Relaxed point defects in MnCo (Pm-3m)

Each is one defect in a periodic cell, named by the atoms that it adds and removes. Nearby atoms may have rearranged, and its site needn't be the most stable one. Unless it was free, the lattice is the bulk crystal's, which may come from another functional.

One interstitial H atom (Co16HMn16, net moment 65.3 μB), relaxed in r2SCAN with the lattice free:
33
Lattice="-5.6972 -5.7102 0 0 5.7103 -5.6957 0 -5.7102 -5.6957" pbc="T T T"
Co -4.271 -4.182 -9.972
Co -1.42 -1.426 -9.956
H -4.271 -5.701 -9.55
Mn -2.806 -5.701 -8.499
Mn -0.004 -2.857 -8.526
Mn -2.84 -2.835 -8.526
Mn -0.038 0.009 -8.499
Co -4.271 -7.136 -7.107
Co -4.271 -4.266 -7.107
Co -1.418 -4.268 -7.105
Co -4.271 -1.426 -7.105
Co -1.426 -1.424 -7.105
Co -1.426 1.442 -7.105
Mn -2.84 -8.543 -5.69
Mn -5.693 -5.701 -5.678
Mn -2.848 -5.701 -5.678
Mn -0.013 -5.701 -5.7
Mn -2.84 -2.859 -5.69
Mn -0.004 -2.833 -5.69
Mn -2.831 0.009 -5.7
Mn -0.004 2.851 -5.69
Co -4.271 -7.129 -4.261
Co -4.271 -4.273 -4.261
Co -1.42 -4.266 -4.261
Co -4.271 -1.51 -4.277
Co -1.424 -1.426 -4.261
Co -1.424 1.444 -4.261
Mn -5.689 -5.701 -2.838
Mn -2.853 -5.701 -2.838
Mn -2.84 -2.857 -2.831
Mn -0.004 -2.835 -2.831
Co -4.271 -4.266 -1.409
Co -1.418 -1.424 -1.41
